Relaxed structures: HfCrAl6

In HfCrAl6, every Hf atom was replaced by Ti, Mn or Zr. Each began in the structure of HfCrAl6, and the atoms and the lattice relaxed within its symmetry.

HfCrAl6 (P4/mmm), spin-polarized, relaxed in LDA (GPAW):
{"group": "P4/mmm", "cell": {"a": 3.805, "c": 8.34}, "sites": [["Al", "1b", 0, 0, 0.5], ["Al", "1c", 0.5, 0.5, 0], ["Al", "4i", 0, 0.5, 0.2648], ["Cr", "1d", 0.5, 0.5, 0.5], ["Hf", "1a", 0, 0, 0]]}

TiCrAl6 (P4/mmm), spin-polarized, relaxed in PBEsol (VASP):
{"group": "P4/mmm", "cell": {"a": 3.785, "c": 8.276}, "sites": [["Al", "1b", 0, 0, 0.5], ["Al", "1c", 0.5, 0.5, 0], ["Al", "4i", 0, 0.5, 0.258], ["Cr", "1d", 0.5, 0.5, 0.5], ["Ti", "1a", 0, 0, 0]]}

ZrCrAl6 (P4/mmm), spin-polarized, relaxed in LDA (GPAW):
{"group": "P4/mmm", "cell": {"a": 3.814, "c": 8.391}, "sites": [["Al", "1b", 0, 0, 0.5], ["Al", "1c", 0.5, 0.5, 0], ["Al", "4i", 0, 0.5, 0.2661], ["Cr", "1d", 0.5, 0.5, 0.5], ["Zr", "1a", 0, 0, 0]]}
